Relaxed surfaces of Y2O2S (P-3m1)

Miller indices refer to the conventional cell with roughly a = 3.8 Å, c = 6.6 Å. A slab's termination, or an adsorbate's site, needn't be the most stable one. Unless it was free, the lattice is the bulk crystal's, which may come from another functional.

A (01-11) slab (10 O, 5 S and 10 Y atoms), relaxed in r2SCAN:
25
Lattice="3.7922 0 0 -1.8961 7.3721 0 0 0 28.8007" pbc="T T F"
O 1.896 4.113 7.795
S 0 0.025 8.368
Y 0 5.103 8.383
Y 1.896 2.142 8.776
O 0 3.11 9.49
O 0 5.659 10.563
Y 1.896 6.671 11.262
S 1.896 1.45 11.479
Y 0 3.629 11.646
O 1.896 4.641 12.331
O 1.896 7.129 13.515
Y 1.896 0.75 14.25
S 0 2.926 14.4
Y 1.896 5.103 14.55
O 0 6.096 15.286
O 1.896 1.212 16.47
Y 0 2.223 17.155
S 1.896 4.402 17.322
Y 0 6.553 17.539
O 0 0.193 18.237
O 0 2.743 19.31
Y 1.896 3.71 20.024
Y 0 0.75 20.418
S 0 5.827 20.433
O 1.896 1.74 21.006

A (0001) slab (4 O, 2 S and 4 Y atoms), relaxed in r2SCAN:
10
Lattice="3.7922 0 0 -1.8961 3.2842 0 0 0 26.7953" pbc="T T F"
O 0 2.189 7.646
Y 1.896 1.095 8.233
S 0 0 10.098
Y 0 2.189 11.966
O 1.896 1.095 12.545
O 0 2.189 14.251
Y 1.896 1.095 14.829
S 0 0 16.697
Y 0 2.189 18.562
O 1.896 1.095 19.149
